Relaxed structures from a DFT study of Mo(NtBu)2(NMe2)2 adsorbed on amorphous Si3N4 with 4.3 NH2 and 4.3 NH per nm²

They can include metastable forms and reference structures, such as a clean host or a free molecule. Learned potentials proposed many of the starting structures, and made any amorphous part.

A slab (C12H86MoN96Si62), relaxed in r2SCAN+rVV10 with the first 78 atoms held:
257
Lattice="14.8504 0 0 -0.2059 15.6823 0 0 0 33" pbc="T T F"
H 13.02 4.703 5
H 5.492 12.544 5
H 11.577 2.737 5.169
H 2.224 5.796 5.18
H 4.048 10.578 5.169
H 9.546 13.637 5.18
H 4.895 0.087 5.398
H 6.408 2.757 5.417
H 12.217 7.928 5.398
H 13.73 10.598 5.417
H 0.223 4.558 5.589
H 7.545 12.399 5.589
H 4.157 3.87 5.727
H 11.479 11.711 5.727
H 0.017 7.137 5.786
H 7.34 14.978 5.786
Si 12.192 3.86 5.898
Si 4.664 11.701 5.898
H 9.923 7.277 6.009
H 2.395 15.118 6.009
H 13.265 0.943 6.179
H 5.737 8.784 6.179
N 12.342 7.451 6.282
N 4.814 15.292 6.282
H 1.965 1.413 6.474
N 8.97 2.868 6.483
N 0.587 4.529 6.536
Si 2.178 5.07 6.478
H 9.287 9.254 6.474
N 1.441 10.709 6.483
N 7.909 12.37 6.536
Si 9.501 12.911 6.478
N 3.631 4.099 6.553
H 8.647 6.42 6.608
H 5.314 6.986 6.606
N 10.953 11.94 6.553
H 1.118 14.262 6.608
H 12.636 14.827 6.606
Si 7.124 2.7 6.714
N 10.98 4.927 6.706
Si 14.446 10.541 6.714
N 3.452 12.768 6.706
N 5.484 6.014 6.828
N 12.807 13.855 6.828
Si 10.975 6.671 6.867
Si 13.918 7.426 6.882
Si 3.447 14.512 6.867
Si 6.389 15.267 6.882
N 8.33 5.551 7.019
N 0.802 13.392 7.019
N 13.073 3.293 7.276
N 5.545 11.134 7.276
N 2.119 1.667 7.433
Si 9.514 4.366 7.401
N 9.441 9.508 7.433
Si 1.986 12.207 7.401
N 6.909 1.189 7.522
Si 13.011 1.568 7.501
N 14.232 9.03 7.522
Si 5.483 9.409 7.501
Si 4.238 5.205 7.707
Si 11.56 13.046 7.707
Si 14.318 4.451 7.774
Si 6.811 5.541 7.783
N 2.79 6.118 7.84
Si 6.79 12.292 7.774
Si 14.133 13.382 7.783
N 10.112 13.959 7.84
Si 9.845 1.893 7.914
N 6.641 3.792 7.904
Si 2.317 9.735 7.914
N 13.963 11.633 7.904
N 11.346 1.037 7.985
N 3.818 8.878 7.985
N 14.023 6.166 8.137
N 6.495 14.007 8.137
N 10.729 7.092 8.543
N 3.201 14.934 8.543
Si 3.136 1.014 8.626
N 14.394 1.112 8.571
Si 0.949 2.164 8.618
Si 10.486 8.885 8.63
N 6.854 8.992 8.564
Si 8.275 10.011 8.611
N 9.865 3.38 8.783
Si 2.884 7.547 8.836
N 2.338 11.239 8.789
Si 10.302 15.397 8.768
N 9.069 0.68 8.948
N 1.486 8.559 8.875
N 4.627 1.665 8.988
Si 5.544 3.079 9.033
N 0.437 3.768 8.994
N 11.942 9.607 9.048
N 7.794 11.62 9.012
Si 12.874 11.043 9.112
Si 7.397 1.061 9.205
Si 14.699 8.999 9.239
N 4.677 4.517 9.335
N 6.415 6.37 9.308
N 11.832 12.421 9.296
N 13.743 14.149 9.396
N 2.133 1.823 9.812
Si 13.832 6.373 9.821
N 9.431 9.642 9.815
Si 6.995 7.842 9.898
Si 6.282 14.143 9.854
Si 14.4 15.634 9.942
N 6.808 2.453 10.07
Si 11.05 6.277 10.102
Si 3.465 14.059 10.127
N 6.388 0.084 10.236
N 13.697 7.982 10.243
N 14.073 10.409 10.184
N 11.265 15.23 10.204
N 12.544 5.359 10.296
N 4.991 13.133 10.288
Si 12.29 13.773 10.268
Si 10.225 3.41 10.436
N 3.511 7.342 10.447
Si 5.717 5.349 10.497
Si 2.635 11.204 10.465
H 8.456 14.349 10.518
Si 4.944 0.98 10.596
Si 0.726 4.344 10.602
N 0.431 5.985 10.569
N 8.426 7.236 10.623
N 9.995 5.081 10.733
Si 12.295 8.9 10.652
Si 8.025 12.094 10.684
N 0.929 15.035 10.735
N 11.766 2.677 10.796
N 4.184 10.457 10.822
N 2.438 12.876 10.849
N 7.683 13.735 10.752
N 3.576 15.492 11.136
Si 12.084 0.977 11.159
Si 2.709 2.643 11.245
N 2.33 4.311 11.209
N 11.081 7.69 11.156
N 13.798 0.761 11.277
N 7.163 4.711 11.332
N 6.15 8.522 11.265
Si 4.397 8.748 11.266
Si 9.944 10.278 11.322
Si 12.776 4.005 11.404
Si 8.527 5.704 11.391
H 0.587 6.467 11.449
N 1.58 10.27 11.42
Si 5.184 11.772 11.406
N 4.365 2.321 11.55
N 9.113 2.667 11.515
Si 7.453 3.041 11.513
Si 3.111 5.902 11.531
N 9.561 11.926 11.488
N 14.435 3.486 11.595
N 6.845 11.228 11.588
N 11.617 10.095 11.745
Si -0.007 10.828 11.723
H 12.085 10.997 11.747
Si 1.017 13.522 11.687
Si 2.191 0.089 11.888
N 4.764 5.643 11.891
Si 9.456 7.824 11.877
N 12.072 13.325 11.932
N 14.662 12.453 12.042
Si 14.762 1.906 12.239
H 9.489 1.984 12.158
Si 7.119 9.637 12.234
H 2.045 9.778 12.178
N 1.669 1.702 12.327
H 13.002 12.965 12.292
H 4.815 2.599 12.415
N 8.877 9.363 12.354
Si 10.529 12.908 12.518
H 8.534 14.149 12.583
N 11.368 0.775 12.749
H 5.093 5.154 12.712
N 2.145 6.436 12.837
N 9.01 6.491 12.884
N 3.817 8.7 12.905
H 14.556 8.818 12.881
H 9.821 15.173 12.854
N 6.733 2.52 13.001
N 12.307 4.545 12.968
N 14.337 9.797 13.026
N 4.774 12.36 12.975
N 9.46 14.216 13.023
N 1.615 14.532 13.008
H 11.399 4.974 13.065
H 3.85 12.759 13.075
H 11.852 0.024 13.238
H 6.745 1.533 13.22
H 2.185 7.374 13.204
H 11.542 1.608 13.305
H 1.613 5.78 13.383
H 4.095 7.862 13.403
H 4.205 9.482 13.422
H 13.392 9.85 13.372
H 9.598 6.077 13.591
H 12.524 3.937 13.746
H 4.984 11.738 13.745
H 6.779 15.301 13.678
N 14.058 1.849 13.823
H 7.068 3.029 13.809
N 6.47 9.647 13.838
H 2.148 14.222 13.804
H 12.87 11.728 14.124
H 14 0.905 14.185
H 8.944 1.534 14.203
H 10.951 10.194 14.155
N 10.811 12.313 14.222
H 6.42 8.735 14.276
H 9.306 10.817 14.297
H 14.582 2.394 14.498
H 6.992 10.259 14.454
H 12.606 13.427 14.522
C 10.332 10.967 14.615
C 12.224 12.419 14.668
C 6.856 15.235 14.777
H 6.511 14.234 15.036
H 6.373 0.292 15.209
C 8.828 1.15 15.225
Mo 9.458 13.931 15.277
N 8.204 15.45 15.262
H 9.786 1.264 15.729
H 8.08 1.781 15.729
H 10.385 10.884 15.701
H 12.262 12.176 15.73
H 13.236 15.621 16.05
N 8.455 12.783 16.149
H 12.265 1.253 16.223
N 10.738 14.638 16.233
H 6.318 11.152 16.279
H 7.791 10.198 16.563
C 12.773 0.443 16.749
C 7.114 10.939 16.994
H 6.082 13.45 17.229
C 7.872 12.221 17.345
H 13.035 13.526 17.282
C 11.56 15.121 17.317
H 13.379 0.872 17.551
H 10.306 0.944 17.896
H 6.661 10.509 17.889
C 6.899 13.256 17.926
H 9.701 11.22 17.957
C 12.316 13.962 17.976
H 7.418 14.197 18.117
C 10.858 0.121 18.349
H 11.627 13.183 18.301
C 8.967 11.914 18.37
H 9.48 12.833 18.653
H 12.864 14.329 18.846
H 9.931 15.09 18.75
H 6.475 12.886 18.863
H 11.458 0.514 19.172
H 8.534 11.466 19.267

A slab (C12H86MoN96Si62), relaxed in r2SCAN+rVV10 with the first 78 atoms held:
257
Lattice="14.8504 0 0 -0.2059 15.6823 0 0 0 33" pbc="T T F"
H 13.02 4.703 5
H 5.492 12.544 5
H 11.577 2.737 5.169
H 2.224 5.796 5.18
H 4.048 10.578 5.169
H 9.546 13.637 5.18
H 4.895 0.087 5.398
H 6.408 2.757 5.417
H 12.217 7.928 5.398
H 13.73 10.598 5.417
H 0.223 4.558 5.589
H 7.545 12.399 5.589
H 4.157 3.87 5.727
H 11.479 11.711 5.727
H 0.017 7.137 5.786
H 7.34 14.978 5.786
Si 12.192 3.86 5.898
Si 4.664 11.701 5.898
H 9.923 7.277 6.009
H 2.395 15.118 6.009
H 13.265 0.943 6.179
H 5.737 8.784 6.179
N 12.342 7.451 6.282
N 4.814 15.292 6.282
H 1.965 1.413 6.474
N 8.97 2.868 6.483
N 0.587 4.529 6.536
Si 2.178 5.07 6.478
H 9.287 9.254 6.474
N 1.441 10.709 6.483
N 7.909 12.37 6.536
Si 9.501 12.911 6.478
N 3.631 4.099 6.553
H 8.647 6.42 6.608
H 5.314 6.986 6.606
N 10.953 11.94 6.553
H 1.118 14.262 6.608
H 12.636 14.827 6.606
Si 7.124 2.7 6.714
N 10.98 4.927 6.706
Si 14.446 10.541 6.714
N 3.452 12.768 6.706
N 5.484 6.014 6.828
N 12.807 13.855 6.828
Si 10.975 6.671 6.867
Si 13.918 7.426 6.882
Si 3.447 14.512 6.867
Si 6.389 15.267 6.882
N 8.33 5.551 7.019
N 0.802 13.392 7.019
N 13.073 3.293 7.276
N 5.545 11.134 7.276
N 2.119 1.667 7.433
Si 9.514 4.366 7.401
N 9.441 9.508 7.433
Si 1.986 12.207 7.401
N 6.909 1.189 7.522
Si 13.011 1.568 7.501
N 14.232 9.03 7.522
Si 5.483 9.409 7.501
Si 4.238 5.205 7.707
Si 11.56 13.046 7.707
Si 14.318 4.451 7.774
Si 6.811 5.541 7.783
N 2.79 6.118 7.84
Si 6.79 12.292 7.774
Si 14.133 13.382 7.783
N 10.112 13.959 7.84
Si 9.845 1.893 7.914
N 6.641 3.792 7.904
Si 2.317 9.735 7.914
N 13.963 11.633 7.904
N 11.346 1.037 7.985
N 3.818 8.878 7.985
N 14.023 6.166 8.137
N 6.495 14.007 8.137
N 10.729 7.092 8.543
N 3.201 14.934 8.543
Si 3.139 1.026 8.628
N 14.387 1.168 8.562
Si 0.962 2.193 8.616
Si 10.46 8.867 8.627
N 6.859 9.009 8.561
Si 8.284 10.035 8.616
N 9.862 3.391 8.788
Si 2.901 7.545 8.838
N 2.335 11.233 8.788
Si 10.224 15.386 8.839
N 9.028 0.709 8.891
N 1.5 8.552 8.893
N 4.622 1.684 8.999
Si 5.543 3.095 9.04
N 0.451 3.792 8.993
N 11.946 9.522 8.989
Si 12.862 10.936 9.036
N 7.77 11.632 8.997
Si 7.382 1.084 9.216
Si 14.703 8.927 9.216
N 4.679 4.535 9.344
N 6.422 6.385 9.316
N 11.999 12.376 9.342
N 13.742 14.227 9.316
N 2.147 1.865 9.808
Si 13.799 6.344 9.822
N 9.47 9.706 9.808
Si 6.27 14.185 9.824
Si 14.513 0.032 9.899
Si 6.986 7.873 9.898
N 6.791 2.483 10.094
Si 11.023 6.261 10.1
N 14.103 10.323 10.094
Si 3.494 14.101 10.101
N 6.357 0.112 10.253
N 12.508 5.327 10.268
N 13.68 7.953 10.254
N 4.98 13.166 10.271
Si 10.186 3.418 10.451
Si 5.723 5.368 10.511
N 3.517 7.369 10.458
Si 2.656 11.259 10.451
Si 13.045 13.207 10.51
N 10.839 15.211 10.46
Si 4.926 1.013 10.615
Si 0.707 4.343 10.615
N 0.396 5.978 10.589
N 8.425 7.309 10.62
Si 12.251 8.858 10.609
Si 8.026 12.183 10.621
N 7.715 13.818 10.594
N 0.896 15.15 10.622
N 11.713 2.666 10.834
N 9.954 5.096 10.759
N 4.182 10.503 10.834
N 2.426 12.936 10.762
N 11.076 7.674 11.139
N 3.546 15.513 11.143
N 2.31 4.329 11.236
N 9.629 12.171 11.242
N 13.69 0.748 11.268
Si 11.939 0.949 11.274
Si 2.691 2.663 11.261
N 6.161 8.587 11.266
Si 4.41 8.788 11.273
Si 10.012 10.505 11.262
Si 12.741 3.987 11.397
N 7.165 4.752 11.378
Si 8.52 5.783 11.427
Si 5.208 11.825 11.399
N 14.489 12.592 11.374
Si 0.99 13.623 11.429
N 9.087 2.653 11.517
Si 7.448 3.068 11.541
Si 3.105 5.921 11.541
H 0.526 6.464 11.47
N 1.555 10.499 11.516
Si -0.087 10.906 11.542
Si 10.427 13.763 11.544
H 7.852 14.3 11.476
N 4.34 2.337 11.584
N 14.403 3.467 11.573
N 11.657 10.174 11.579
N 6.871 11.306 11.581
Si 2.143 0.117 11.843
Si 9.468 7.959 11.84
N 4.756 5.662 11.898
N 12.078 13.495 11.897
Si 14.695 1.888 12.221
H 9.498 2.059 12.228
Si 7.164 9.723 12.223
H 1.956 9.863 12.196
N 1.621 1.703 12.317
N 8.938 9.543 12.316
H 12.153 10.49 12.406
H 4.798 2.596 12.451
H 5.086 5.179 12.721
H 12.411 13.021 12.724
N 9.46 14.312 12.843
N 11.335 0.92 12.907
N 2.149 6.461 12.851
N 9.002 6.639 12.882
N 3.798 8.761 12.904
N 1.471 14.48 12.885
N 6.748 2.497 13.029
N 12.324 4.587 12.956
N 14.045 10.318 13.002
N 4.781 12.416 12.96
H 11.417 5.017 13.067
H 14.05 9.311 13.125
H 3.865 12.827 13.068
H 6.842 1.506 13.223
H 2.164 7.407 13.194
H 9.519 15.248 13.212
H 11.6 0.078 13.407
H 11.747 1.694 13.42
H 1.587 5.817 13.38
H 4.046 7.921 13.416
H 4.195 9.541 13.42
H 8.973 13.65 13.425
H 9.578 6.258 13.618
H 2.051 14.092 13.615
H 12.559 4.005 13.748
H 5.019 11.832 13.75
N 14.051 1.845 13.829
H 7.057 3.01 13.845
N 6.516 9.662 13.831
H 14.397 10.726 13.866
H 13.931 0.903 14.181
H 6.394 8.717 14.176
H 11.999 8.824 14.151
H 2.074 11.27 14.211
H 1.314 9 14.425
H 11.547 11.377 14.367
H 14.653 2.336 14.481
H 7.098 10.158 14.497
H 13.273 14.347 14.451
H 10.392 8.391 14.748
H 9.889 10.834 14.673
C 11.41 8.648 15.052
C 10.839 11.092 15.148
C 1.906 11.403 15.291
H 11.841 13.802 15.345
C 12.69 14.486 15.366
H 12.303 15.509 15.391
C 1.075 9.153 15.487
H 1.674 12.45 15.486
H 11.844 7.806 15.595
H 0.503 14.966 15.607
H 0.201 8.55 15.74
N 0.822 10.556 15.751
H 2.851 11.155 15.798
H 10.696 11.949 15.81
C 11.386 9.899 15.938
H 1.931 8.784 16.069
N 12.723 10.18 16.401
C -0.046 15.14 16.535
H 14.716 0.51 16.57
N 14 12.87 16.636
C 13.564 14.238 16.598
H 9.474 9.441 16.85
Mo 14.134 11.133 16.849
C 10.502 9.641 17.164
H 0.614 14.939 17.381
H 10.865 8.777 17.723
H 10.507 10.51 17.825
H 11.888 13.876 17.922
C 12.765 14.523 17.876
H 12.437 15.565 17.896
N 14.431 10.783 18.759
H 13.381 14.332 18.756
H 0.907 12.405 18.914
H 13.139 9.151 18.963
C 0.439 11.648 19.544
C 13.785 9.776 19.575
H 1.237 11.071 20.032
H 14.529 9.134 20.067
H -0.13 12.16 20.333
H 13.179 10.241 20.367

A slab (H56N92Si62), relaxed in r2SCAN+rVV10 with the first 78 atoms held:
210
Lattice="14.8504 0 0 -0.2059 15.6823 0 0 0 26" pbc="T T F"
H 13.02 4.703 5
H 5.492 12.544 5
H 11.577 2.737 5.169
H 2.224 5.796 5.18
H 4.048 10.578 5.169
H 9.546 13.637 5.18
H 4.895 0.087 5.398
H 6.408 2.757 5.417
H 12.217 7.928 5.398
H 13.73 10.598 5.417
H 0.223 4.558 5.589
H 7.545 12.399 5.589
H 4.157 3.87 5.727
H 11.479 11.711 5.727
H 0.017 7.137 5.786
H 7.34 14.978 5.786
Si 12.192 3.86 5.898
Si 4.664 11.701 5.898
H 9.923 7.277 6.009
H 2.395 15.118 6.009
H 13.265 0.943 6.179
H 5.737 8.784 6.179
N 12.342 7.451 6.282
N 4.814 15.292 6.282
H 1.965 1.413 6.474
N 8.97 2.868 6.483
N 0.587 4.529 6.536
Si 2.178 5.07 6.478
H 9.287 9.254 6.474
N 1.441 10.709 6.483
N 7.909 12.37 6.536
Si 9.501 12.911 6.478
N 3.631 4.099 6.553
H 8.647 6.42 6.608
H 5.314 6.986 6.606
N 10.953 11.94 6.553
H 1.118 14.262 6.608
H 12.636 14.827 6.606
Si 7.124 2.7 6.714
N 10.98 4.927 6.706
Si 14.446 10.541 6.714
N 3.452 12.768 6.706
N 5.484 6.014 6.828
N 12.807 13.855 6.828
Si 10.975 6.671 6.867
Si 13.918 7.426 6.882
Si 3.447 14.512 6.867
Si 6.389 15.267 6.882
N 8.33 5.551 7.019
N 0.802 13.392 7.019
N 13.073 3.293 7.276
N 5.545 11.134 7.276
N 2.119 1.667 7.433
Si 9.514 4.366 7.401
N 9.441 9.508 7.433
Si 1.986 12.207 7.401
N 6.909 1.189 7.522
Si 13.011 1.568 7.501
N 14.232 9.03 7.522
Si 5.483 9.409 7.501
Si 4.238 5.205 7.707
Si 11.56 13.046 7.707
Si 14.318 4.451 7.774
Si 6.811 5.541 7.783
N 2.79 6.118 7.84
Si 6.79 12.292 7.774
Si 14.133 13.382 7.783
N 10.112 13.959 7.84
Si 9.845 1.893 7.914
N 6.641 3.792 7.904
Si 2.317 9.735 7.914
N 13.963 11.633 7.904
N 11.346 1.037 7.985
N 3.818 8.878 7.985
N 14.023 6.166 8.137
N 6.495 14.007 8.137
N 10.729 7.092 8.543
N 3.201 14.934 8.543
Si 3.141 1.02 8.626
N 14.399 1.107 8.571
Si 0.95 2.165 8.62
Si 10.484 8.885 8.632
N 6.851 8.978 8.568
Si 8.27 9.999 8.616
N 9.874 3.384 8.782
Si 2.885 7.548 8.837
N 2.342 11.24 8.787
Si 10.293 15.391 8.783
N 9.073 0.689 8.941
N 1.486 8.562 8.881
N 4.634 1.664 8.988
Si 5.552 3.078 9.032
N 0.437 3.769 8.995
N 7.77 11.608 9.011
N 11.945 9.603 9.064
Si 12.875 11.043 9.117
Si 7.41 1.052 9.209
Si 14.698 9.002 9.235
N 4.678 4.512 9.338
N 6.426 6.352 9.321
N 11.846 12.421 9.289
N 13.777 14.127 9.417
N 2.141 1.831 9.812
Si 13.819 6.385 9.822
N 9.423 9.621 9.821
Si 6.302 14.147 9.838
Si 6.994 7.832 9.912
Si 14.398 15.637 9.945
N 6.806 2.444 10.075
Si 11.031 6.266 10.102
Si 3.494 14.074 10.116
N 14.124 10.442 10.167
N 11.297 15.234 10.19
N 6.402 0.079 10.259
N 12.535 5.365 10.294
N 13.69 8.001 10.261
N 4.997 13.139 10.274
Si 12.313 13.753 10.298
Si 10.229 3.401 10.439
N 3.51 7.354 10.449
Si 5.724 5.329 10.51
Si 2.657 11.205 10.451
Si 4.965 0.996 10.596
Si 0.722 4.355 10.601
N 0.42 5.996 10.568
N 7.748 13.741 10.635
N 9.981 5.072 10.738
N 8.412 7.226 10.66
Si 12.251 8.874 10.668
Si 7.997 12.091 10.662
N 0.946 15.062 10.745
N 11.775 2.679 10.81
N 4.196 10.465 10.814
N 2.458 12.88 10.834
N 3.593 15.505 11.131
Si 12.082 0.971 11.173
Si 2.719 2.668 11.237
N 2.331 4.332 11.197
N 11.06 7.671 11.164
N 13.809 0.769 11.279
N 6.147 8.526 11.272
Si 4.4 8.754 11.267
Si 9.941 10.267 11.333
Si 12.775 4.013 11.41
N 7.158 4.681 11.372
Si 8.521 5.687 11.42
H 0.575 6.479 11.447
N 1.604 10.292 11.434
Si 5.196 11.781 11.402
N 9.536 11.91 11.417
N 4.374 2.34 11.549
N 9.126 2.646 11.511
Si 7.468 3.004 11.527
Si 3.114 5.916 11.532
H 7.88 14.275 11.482
N 14.438 3.498 11.6
N 6.846 11.222 11.604
Si 0.009 10.775 11.704
Si 1.118 13.583 11.674
N 11.605 10.076 11.753
Si 2.219 0.138 11.883
N 4.765 5.65 11.891
Si 9.443 7.818 11.911
H 12.066 10.977 11.851
N 12.066 13.298 11.927
H 9.511 1.958 12.149
N -0.061 12.446 12.076
Si 10.469 13.104 12.144
Si 14.763 1.917 12.244
H 2.073 9.813 12.199
N 1.68 1.733 12.329
Si 7.119 9.632 12.258
H 4.791 2.551 12.449
N 8.88 9.372 12.383
H 13.895 12.824 12.399
N 11.356 0.729 12.743
H 5.091 5.185 12.726
N 2.159 6.44 12.849
N 9.008 6.479 12.909
N 3.8 8.736 12.897
N 6.788 2.377 12.999
N 12.317 4.584 12.965
H 11.42 5.041 13.044
H 14.116 8.905 12.952
N 4.792 12.374 12.967
N 1.666 14.565 13.007
H 6.848 1.375 13.139
N 14.292 9.895 13.061
H 3.882 12.794 13.092
H 11.554 15.558 13.127
H 2.112 7.393 13.17
N 9.557 13.899 13.299
H 11.657 1.478 13.362
H 1.58 5.79 13.353
H 4.003 7.89 13.416
H 4.194 9.51 13.423
H 9.573 6.072 13.639
H 13.573 10.293 13.645
H 8.646 13.559 13.565
H 9.756 14.848 13.583
H 12.488 3.967 13.748
H 5.035 11.779 13.748
N 14.06 1.848 13.825
H 7.124 2.835 13.836
H 2.214 14.268 13.798
N 6.474 9.599 13.865
H 14.002 0.907 14.196
H 6.293 8.664 14.209
H 14.555 2.414 14.505
H 7.092 10.052 14.53

The free adsorbate (C12H30MoN4), relaxed in r2SCAN+rVV10:
47
C12H30MoN4
Mo -0.029 0.035 -0.795
C 2.778 0.295 1.802
C 1.951 1.442 1.209
C 2.882 2.541 0.683
C 1.009 2.019 2.27
N 1.18 0.936 0.105
H 3.434 -0.13 1.04
H 2.119 -0.495 2.165
H 3.391 0.653 2.632
H 2.3 3.354 0.247
H 3.493 2.946 1.493
H 3.545 2.14 -0.086
H 0.339 1.242 2.64
H 0.402 2.818 1.841
H 1.577 2.423 3.111
C -2.828 -0.501 1.838
C -1.832 -1.522 1.274
C -0.823 -1.925 2.354
C -2.58 -2.762 0.77
N -1.144 -0.926 0.162
H -2.299 0.389 2.182
H -3.539 -0.201 1.067
H -3.381 -0.929 2.677
H -0.09 -2.622 1.943
H -0.292 -1.045 2.719
H -1.328 -2.403 3.196
H -3.286 -2.485 -0.014
H -3.132 -3.235 1.586
H -1.876 -3.488 0.361
C -2.463 1.107 -2.223
N -1.102 1.35 -1.793
C -0.638 2.665 -2.183
H -2.546 1.14 -3.319
H -2.804 0.13 -1.885
H -3.144 1.871 -1.819
H -0.635 2.777 -3.277
H 0.373 2.837 -1.818
H -1.295 3.448 -1.776
C 2.264 -0.965 -2.493
N 0.935 -1.213 -1.975
C 0.412 -2.49 -2.411
H 2.957 -1.765 -2.194
H 2.65 -0.018 -2.121
H 2.262 -0.928 -3.592
H 1.077 -3.311 -2.104
H 0.326 -2.531 -3.506
H -0.573 -2.666 -1.983
